Relaxed structures: amorphous Sb18Ge16P15Te51

A learned potential made each cell by melting and quenching, and DFT then relaxed it at 0 K.

A cell of the glass, with its volume free (Ge16P15Sb17Te50), relaxed in r2SCAN+rVV10:
98
Lattice="14.532 0 0 0 14.532 0 0 0 14.532" pbc="T T T"
Te 4.662 4.256 0.013
Te 2.13 7.626 0.15
P 8.874 10.291 0.18
Te 6.253 8.155 0.315
Te 0.022 4.119 0.451
P 7.662 12.137 0.482
Sb 0.59 14.12 0.845
Te 8.211 4.149 0.915
Te 9.635 0.607 1.401
Sb 11.82 4.218 1.511
Sb 12.233 10.722 1.621
Ge 14.489 6.904 1.812
Ge 5.503 10.568 1.752
Sb 4.367 6.932 2.016
Ge 9.312 7.133 1.994
Ge 0.438 2.054 2.07
Te 9.184 9.769 2.625
Te 0.639 9.597 2.917
Te 2.677 13.098 2.901
Te 12.742 13.268 2.888
Te 2.738 2.763 3.025
Te 5.985 0.675 3.097
Ge 6.938 3.862 3.304
Te 12.818 2.365 3.527
Ge 6.34 12.547 3.511
Te 11.487 6.741 3.675
Te 4.554 9.204 3.846
Te 1.603 5.964 4.058
Te 7.537 6.504 4.102
Te 9.217 2.776 4.362
Te 8.945 12.898 4.395
Ge 3.523 0.648 4.505
Sb 0.46 12.333 4.561
Sb 1.66 8.543 5.34
Sb 7.398 0.704 5.612
Sb 9.792 5.611 5.656
Te 0.607 0.454 5.94
Te 5.504 12.727 6.174
Sb 7.787 10.983 6.301
Sb 1.038 4.42 6.415
Te 4.988 2.645 6.451
Sb 4.812 6.379 6.517
Te 13.619 8.786 6.632
Te 12.499 11.755 6.77
Te 12.829 4.928 6.9
P 12.33 1.433 7.006
Te 2.509 11.395 7.133
Te 9.823 8.27 7.207
Ge 2.27 14.001 7.671
Te 5.51 8.834 7.821
P 9.605 14.146 7.764
P 11.787 14.004 7.856
P 10.658 2.703 7.971
Te 6.819 5.036 7.972
Te 2.364 6.25 8.115
Ge 4.071 1.14 8.369
P 13.781 2.112 8.554
Ge 7.667 7.511 8.599
Sb 14.527 10.82 8.627
Te 8.94 11.947 8.742
Sb 12.162 7.196 9.021
P 9.367 1.257 9.186
P 0.909 13.44 9.502
Te 5.907 14.283 9.6
P 12.037 2.976 9.719
P 12.137 13.929 10.035
P 14.053 0.481 10.05
Te 3.272 2.69 10.369
Te 10.05 5.822 10.548
P 11.003 1.164 10.7
Te 12.15 9.681 10.725
Te 14.108 5.81 10.933
Te 2.048 9.769 10.907
Te 6.103 10.267 11.031
Te 8.17 8.288 11.101
Te 7.454 3.361 11.256
Te 4.536 6.624 11.251
Ge 5.506 1.655 11.406
Te 2.134 12.731 11.715
Te 8.858 13.839 11.956
Ge 14.168 1.893 12.222
Ge 13.794 12.305 12.191
Ge 11.9 5.56 12.409
Sb 14.194 8.597 12.388
Ge 4.284 9.094 12.743
Sb 2.614 5.355 12.843
Sb 6.142 12.649 12.914
Sb 6.699 5.574 13.068
Te 2.02 0.995 13.168
Te 11.124 3.278 13.315
Te 12.794 14.488 13.56
Ge 8.295 1.883 13.767
Te 5.632 0.875 13.982
P 10.694 11.471 14.127
P 9.424 13.273 14.329
Te 12.029 7.309 14.38
Te 14.53 10.871 14.35
Te 3.769 11.623 14.357

A cell of the glass, with its volume free (Ge16P15Sb19Te52), relaxed in r2SCAN+rVV10:
102
Lattice="14.742 0 0 0 14.742 0 0 0 14.742" pbc="T T T"
Te 1.557 1.947 0.32
P 2.679 9.649 0.25
Te 0.001 4.52 0.465
Sb 2.556 5.875 0.514
Te 12.836 6.827 0.457
P 4.622 8.656 0.54
Te 11.729 12.044 0.484
Te 9.813 4.12 0.645
P 1.276 8.071 0.972
Te 1.845 13.465 1.094
Te 8.75 0.062 1.222
P 5.023 1.36 1.226
Ge 8.034 6.085 1.369
Ge 7.292 12.349 1.549
Te 12.917 0.794 1.696
P 2.156 11.114 1.842
Sb 10.929 9.042 1.85
P 3.324 2.569 1.992
P 5.44 10.079 2.038
Sb 13.761 9.685 2.742
Sb 11.229 13.454 2.913
Te 6.388 4.418 3.011
Te 10.023 6.655 3.198
P 3.753 10.813 3.293
Te 5.268 13.741 3.37
Te 6.625 8.435 3.492
Sb 7.353 1.012 3.585
P 2.677 1.253 3.717
Ge 0.898 5.065 3.697
Te 4.556 6.557 3.667
Te 9.51 10.745 3.697
Ge 13.492 1.965 3.921
Te 13.611 12.109 4.153
P 1.04 2.63 4.263
Te 9.959 2.738 4.373
Te 13.053 4.521 4.375
Te 2.701 8.954 4.688
Te 13.067 8.125 4.981
P 4.193 1.932 5.229
Sb 8.048 4.83 5.415
Te 8.432 13.921 5.444
Ge 10.418 8.94 5.541
Te 2.131 13.165 5.518
Te 12.736 0.387 5.884
Te 1.794 5.977 6.159
Sb 4.683 14.276 6.217
P 0.891 2.409 6.43
Ge 13.743 10.451 6.484
Te 5.869 10.917 6.476
Sb 9.627 1.375 6.814
P 3.003 2.611 7.001
Te 5.858 6.567 7.006
Sb 7.901 8.458 7.197
Te 7.199 2.867 7.277
Ge 14.46 4.517 7.277
Sb 3.122 10.449 7.329
Sb 0.555 14.639 7.432
Te 11.244 10.721 7.53
Te 9.931 6.446 7.637
Ge 3.355 4.787 8.196
Te 3.206 0.798 8.708
Te 13.461 7.359 8.765
Te 12.035 3.301 8.853
Ge 6.528 11.608 8.943
Te 0.365 11.847 8.885
Te 7.539 13.995 9.11
Te 2.885 8.147 9.217
Ge 11.112 8.604 9.526
Te 1.166 4.105 9.739
Sb 8.88 4.875 9.789
Te 11.648 14.198 9.853
Te 7.715 9.473 10.004
Te 4.162 11.945 9.967
Sb 6.266 6.183 10.123
Sb 13.912 1.489 10.22
Te 5.292 3.448 10.272
Sb 0.19 8.971 10.612
Ge 13.393 12.381 10.757
Sb 12.826 5.137 10.922
Ge 3.946 9.576 11.284
Te 10.361 6.338 11.744
Te 12.356 10.153 11.679
Te 9.015 1.764 11.857
Ge 7.238 14.292 11.863
Te 3.568 0.286 12.115
Te 9.249 12.411 12.078
Sb 3.259 3.089 12.335
P 0.248 7.08 12.434
Te 2.747 6.667 12.527
Te 14.378 13.868 12.604
Te 13.055 2.566 12.674
Sb 11.395 14.713 12.706
Te 2.043 10.81 12.832
Te 6.366 6.39 13.049
Sb 6.2 9.194 13.136
Te 5.681 12.474 14.134
P 14.487 8.381 14.176
Ge 8.24 2.317 14.349
Te 5.564 3.181 14.293
Te 8.925 8.977 14.372
Ge 9.132 11.623 14.583
Ge 3.993 14.395 14.618

A cell of the glass, with its volume free (Ge16P15Sb17Te50), relaxed in r2SCAN+rVV10:
98
Lattice="14.5539 0 0 0 14.5539 0 0 0 14.5539" pbc="T T T"
P 9.724 2.969 0.213
Sb 12.455 0.391 0.495
Te 2.843 7.882 0.737
Ge 6.964 8.826 0.72
Ge 6.514 2.612 1.165
Ge 0.39 6.393 1.225
Te 5.368 13.385 1.17
P 8.252 4.222 1.331
Sb 3.525 11.12 1.299
P 10.702 1.819 1.815
Te 8.277 10.793 1.81
Te 11.937 12.381 1.782
P 9.2 0.198 2.119
Sb 2.878 0.622 2.052
Te 4.336 3.462 2.195
Te 12.439 5.005 2.291
Te 5.645 7.256 2.356
Te 1.421 12.592 2.407
Sb 11.589 7.749 2.65
Te 0.169 1.628 2.681
Te 14.24 8.878 2.676
P 7.753 1.662 2.988
P 8.595 3.597 3.395
Te 1.851 5.412 3.53
Te 8.104 6.978 3.724
Te 6.487 11.154 3.9
Te 10.406 13.767 4.108
Ge 1.319 3.025 4.709
Te 2.832 9.141 4.782
Te 12.146 1.328 4.946
Te 10.15 10.442 4.866
Ge 6.567 1.221 5.023
Sb 0.433 7.405 4.997
Te 4.268 0.07 5.06
Te 11.827 7.047 5.341
Te 13.708 11.775 5.469
Te 5.891 3.719 5.592
Sb 7.755 9.112 5.574
Te 13.71 3.875 6.167
Ge 3.462 2.407 6.534
Sb 4.705 7.174 6.472
P 4.621 11.313 6.573
Ge 10.342 1.969 6.752
Te 9.679 4.55 6.819
Sb 1.063 10.27 6.806
Sb 11.825 9.636 6.95
Te 8.195 0.395 6.989
Te 0.831 0.103 7.376
Te 2.558 5.604 7.447
P 2.783 12.183 7.36
P 4.651 9.405 7.876
P 5.865 12.61 7.882
P 7.505 11.083 7.966
Ge 14.1 2.244 8.17
Sb 7.096 3.423 8.232
Te 11.352 12.483 8.338
Te 9.623 8.313 8.477
Te 6.235 6.095 8.875
Te 4.686 1.998 9.114
Te 13.051 6.027 9.073
P 2.954 9.33 9.14
Te 11.584 1.868 9.226
Ge 10.926 4.513 9.164
P 6.201 9.89 9.367
P 2.971 11.462 9.482
Ge 9.05 12.083 9.468
Ge 3.874 4.736 9.756
P 5.168 11.828 9.864
Sb 2.036 0.256 9.987
Te 13.922 9.679 10.143
Te 1.071 2.993 10.177
Te 7.853 14.194 10.5
Sb 11.483 7.766 10.688
Te 2.248 7 11.24
Te 9.6 5.268 11.266
Sb 12.369 11.807 11.279
Te 14.21 14.053 11.433
Te 9.239 10.548 11.588
Sb 7.05 7.46 11.966
Ge 14.529 5.114 12.113
Ge 9.32 2.139 12.483
Ge 0.675 8.939 12.537
Te 12.773 2.928 12.829
Te 10.626 14.256 12.867
Te 5.585 5.167 12.956
Sb 8.141 12.823 13.02
Sb 4.551 13.689 13.023
Te 2.567 11.485 13.121
Te 5.574 9.578 13.191
Te 6.73 1.536 13.293
Te 13.252 7.255 13.436
Ge 3.196 6.085 13.47
Te 2.624 1.072 13.63
Ge 0.608 13.205 14.044
Te 8.984 7.632 14.127
Te 13.285 11.043 14.112
Te 1.489 4.212 14.202
Sb 11.327 4.914 14.181

A cell of the glass, with its volume free (Ge16P15Sb19Te52), relaxed in r2SCAN+rVV10:
102
Lattice="14.7945 0 0 0 14.7945 0 0 0 14.7945" pbc="T T T"
Te 6.675 4.263 0.035
Te 5.783 14.771 0.008
Te 13.902 11.19 0.337
Ge 13.552 5.212 0.576
Sb 1.543 9.524 0.628
Ge 7.698 12.805 0.769
Te 8.766 7.545 0.939
P 14.591 2.074 1.132
Te 3.602 7.167 1.336
Te 11.884 14.613 1.275
Ge 4.403 3.545 1.391
P 1.768 3.018 1.788
Sb 0.102 13.412 1.841
Te 10.411 10.993 1.854
Te 2.767 11.882 2.047
Te 6.264 10.869 2.123
Te 9.371 3.287 2.309
P 13.239 3.25 2.419
Te 4.944 1.092 2.465
Ge 8.434 9.507 2.621
Te 6.179 5.028 2.823
Ge 11.432 1.782 2.945
Te 11.879 6.887 2.863
Te 8.27 14.222 3.027
P 1.099 4.651 3.144
Sb 13.136 9.897 3.284
Te 0.729 8.326 3.373
Ge 10.818 13.132 3.587
Sb 7.295 2.744 4.222
P 14.417 3.489 4.249
Sb 9.453 6.179 4.236
Te 13.962 12.471 4.338
Sb 2.344 10.684 4.631
Te 0.694 1.18 4.663
Te 4.59 8.906 4.75
Te 2.946 4.53 4.875
Sb 6.979 12.52 5.013
Ge 3.302 1.749 5.126
Te 8.442 8.722 5.089
Sb 13.3 6.521 5.308
Te 11.461 1.021 5.481
Te 3.88 13.127 5.569
P 7.41 4.814 5.966
Te 9.812 11.792 6.01
Te 12.487 9.167 6.108
Te 10.95 5.396 6.516
Te 7.099 0.008 6.829
P 5.365 4.37 6.768
Ge 9.671 14.278 6.775
Ge 3.609 7.908 6.94
Te 1.136 7.15 7.473
Sb 0.066 10.151 7.463
Te 13.399 12.695 7.659
Te 14.108 2.473 7.847
P 8.364 3.987 7.764
Te 3.501 1.615 7.984
P 4.846 6.168 8.022
Sb 1.786 3.859 8.081
P 6.783 7.202 8.132
P 6.352 3.094 8.367
Te 7.025 10.939 8.43
Sb 4.574 12.428 8.381
Te 9.91 8.827 8.754
Te 3.253 9.917 8.771
Te 10.672 0.009 9.129
P 7.907 5.623 9.221
Te 1.432 13.829 9.623
Te 13.109 6.451 9.672
Ge 11.864 12.518 9.718
P 6.098 4.524 10.059
Sb 5.967 8.829 10.134
Te 14.123 9.842 10.183
Sb 13.48 3.693 10.303
Ge 9.894 6.593 10.392
Ge 10.402 10.621 10.55
Sb 0.846 7.28 10.634
Te 9.938 3.31 10.738
Te 1.401 4.065 11.005
Sb 8.098 1.095 11.096
Sb 3.039 0.729 11.197
Te 8.465 12.131 11.459
Te 5.212 13.656 11.532
Sb 0.635 12.339 11.94
Te 12.713 13.71 11.925
Te 6.123 2.997 12.034
Te 7.879 7.465 12.018
Te 4.004 6.281 12.194
Te 2.712 10.166 12.671
Sb 11.668 2.418 12.797
Te 11.262 9.67 12.843
Te 5.462 10.111 13.21
Sb 10.352 12.745 13.528
Te 0.006 7.242 13.599
Te 1.684 14.548 13.583
Te 9.288 0.806 13.688
Ge 8.654 9.448 13.748
Ge 3.993 12.792 13.882
P 14.569 3.375 14.095
Te 11.188 4.836 14.125
Ge 2.322 6.024 14.16
Ge 5.671 7.209 14.174
P 1.934 3.675 14.475

A cell of the glass, with its volume free (Ge16P15Sb17Te50), relaxed in r2SCAN+rVV10:
98
Lattice="14.5182 0 0 0 14.5182 0 0 0 14.5182" pbc="T T T"
Sb 1.652 7.01 0.316
Sb 6.086 3.129 0.486
Sb 2.812 0.515 0.693
Ge 9.674 2.512 0.84
Sb 12.28 9.497 0.998
Te 8.548 8.895 1.165
Ge 8.517 6.19 1.305
Te 5.706 0.132 1.391
Ge 1.246 4.57 1.386
Te 0.618 9.946 1.83
Te 11.426 12.055 2.291
Te 3.457 3.555 2.516
Ge 14.38 12.758 2.499
Te 4.631 7.657 2.565
Sb 11.972 3.83 2.804
Te 6.334 11.587 2.948
Te 9.163 0.829 3.029
Sb 3.442 10.851 2.961
Te 13.537 0.932 3.163
Ge 6.902 8.976 3.163
P 14.422 4.513 3.348
Te 2.561 13.538 3.333
Te 10.726 6.354 3.36
P 14.505 6.666 3.699
Te 7.092 4.558 3.879
Ge 9.066 12.721 4.287
Sb 6.861 1.703 4.446
Sb 4.341 5.585 4.489
P 12.395 9.176 4.62
P 12.675 6.96 4.925
P 14.479 9.771 4.876
Sb 1.503 2.454 5.14
P 1.643 6.724 5.145
P 14.156 11.892 5.136
Ge 12.58 1.035 5.54
Te 11.35 3.344 5.531
Te 7.858 8.037 5.479
Te 6.51 12.758 5.647
Te 3.358 10.225 5.943
Te 9.145 10.425 6.313
Sb 1.84 12.632 6.447
Te 10.699 13.828 6.417
Te 4.049 1.919 6.64
P 11.551 9.663 6.63
Te 1.4 4.84 6.802
Ge 1.139 8.661 6.764
Ge 12.453 11.857 6.768
Te 8.163 1.929 7.003
Te 0.102 0.932 7.2
Te 5.22 7.437 7.508
Sb 6.407 4.701 7.572
Te 9.053 5.788 7.74
Te 12.688 6.957 7.658
Ge 4.181 13.931 7.909
Te 6.941 14.26 8.266
Sb 13.119 4.222 8.509
Te 1.126 11.309 8.908
Te 2.995 6.99 9.138
Te 13.143 12.426 9.217
Sb 3.176 2.912 9.299
Ge 9.696 8.62 9.324
P 6.648 10.11 9.294
Te 10.398 4.376 9.839
Te 4.402 11.11 9.83
Te 2.988 0.249 10.187
Te 5.758 3.821 10.206
Te 12.164 8.193 10.41
Te 0.231 5.499 10.548
Te 13.769 1.486 10.709
Te 10.368 14.198 10.69
P 7.756 11.353 10.792
P 6.465 8.594 10.934
P 9.813 10.606 10.867
P 8.433 7.636 11.2
Sb 3.532 8.567 11.526
Ge 1.179 3.223 11.663
Sb 7.717 13.982 11.741
Ge 12.297 5.857 11.817
Sb 11.272 2.051 11.88
Ge 8.09 5.304 12.036
Te 0.855 9.565 12.001
P 9.168 9.268 12.54
P 7.08 10.149 12.522
Te 2.995 5.811 12.715
Te 4.259 2.287 13.025
Te 12.349 10.906 13.048
Te 8.137 2.205 13.142
Sb 4.658 13.792 13.347
Te 10.17 5.497 13.787
Te 6.331 6.01 14.137
Ge 1.527 10.993 14.077
Te 8.355 12.475 14.094
Te 0.192 2.897 14.182
Te 0.408 13.373 14.151
Te 13.395 6.821 14.27
Te 4.128 10.881 14.349
Ge 10.939 12.793 14.323
Te 11.746 0.831 14.514

A cell of the glass, with its volume free (Ge16P15Sb19Te52), relaxed in r2SCAN+rVV10:
102
Lattice="14.7644 0 0 0 14.7644 0 0 0 14.7644" pbc="T T T"
Ge 4.976 1.72 0.209
Te 11.679 5.894 0.414
Ge 6.702 5.91 0.545
P 8.5 0.739 0.631
Sb 0.64 6.659 0.648
Ge 10.76 1.452 0.721
P 3.205 3.161 0.732
P 10.703 11.228 0.689
P 11.963 14.183 0.691
Te 2.69 8.555 0.837
Sb 12.987 8.369 0.867
Te 8.071 8.162 0.951
Te 14.243 3.043 1.421
P 8.743 11.873 1.614
Te 1.014 13.673 1.579
Te 14.196 11.294 1.718
Sb 5.819 11.635 2.335
Te 5.057 0.26 2.362
P 3.585 4.556 2.385
P 11.845 12.319 2.357
Te 6.074 4.797 2.886
Te 6.138 8.77 2.895
P 9.543 13.376 2.993
Te 10.462 2.543 3.059
Sb 12.676 4.674 3.071
Sb 7.9 0.675 3.15
Ge 0.547 1.561 3.481
Te 9.226 6.488 3.505
Te 14.747 6.734 3.541
Sb 1.578 9.433 3.499
Te 3.408 11.622 3.828
P 2.655 3.459 4.025
Te 13.433 14.24 4.138
Te 11.256 10.348 4.165
Te 3.531 7.579 4.686
Ge 9.509 12.086 4.95
Ge 8.029 8.567 4.952
Te 6.25 13.443 5.319
Te 14.107 3.197 5.486
P 7.418 11.174 5.547
Sb 4.27 2.091 5.573
Sb 1.87 5.301 5.713
Te 9.94 5.053 5.813
Sb 12.036 1.124 5.885
Te 2.258 0.091 6.01
Te 8.296 2.662 6.186
Te 0.775 10.478 6.27
Te 6.522 7.114 6.65
P 10.251 13.498 6.695
Sb 3.307 9.475 6.874
Te 12.883 7.086 6.959
P 7.262 0.039 7.205
Ge 3.906 13.012 7.424
Te 3.474 3.802 7.675
Sb 11.867 11.778 7.774
Te 13.762 14.585 7.838
Ge 1.088 1.946 7.89
Ge 7.908 11.272 7.882
Ge 8.68 6.306 8.009
Te 9.941 9.632 8.065
P 8.706 13.513 8.252
Sb 12.032 4.618 8.378
Te 5.279 0.219 8.728
Te 7.528 3.822 8.676
Te 2.696 7.366 8.688
Te 10.532 1.778 9.102
Sb 14.609 7.287 9.15
Te 5.83 10.905 9.371
Te 1.814 12.89 9.36
Te 14.287 10.03 9.697
Te 14.281 3.715 9.828
Sb 5.666 7.886 10.092
Sb 12.609 0.384 10.392
Te 1.74 0.787 10.404
Te 11.23 12.608 10.378
Te 11.231 6.054 10.755
Ge 9.251 3.304 10.949
Ge 4.208 1.836 11.234
Te 5.95 5.049 11.21
Te 3.197 11.553 11.389
Te 7.702 1.136 11.755
Te 7.937 7.998 11.858
Te 2.241 3.705 12.003
Te 8.888 10.578 12.148
Ge 14.628 9.387 12.214
Te 0.744 6.902 12.307
Sb 13.142 4.905 12.519
Te 3.968 8.194 12.461
Te 14.187 12.868 12.48
Sb 6.796 12.505 12.656
Te 11.437 2.309 13.103
Te 12.209 9.229 13.071
Te 4.018 0.024 13.293
Ge 4.959 5.959 13.455
Sb 1.378 11.191 13.583
Ge 7.252 2.239 14.041
P 10.897 12.933 13.965
P 2.975 4.789 14.089
Sb 14.21 0.228 14.34
Te 8.619 4.452 14.286
Te 5.225 10.877 14.411
Ge 8.595 13.324 14.517
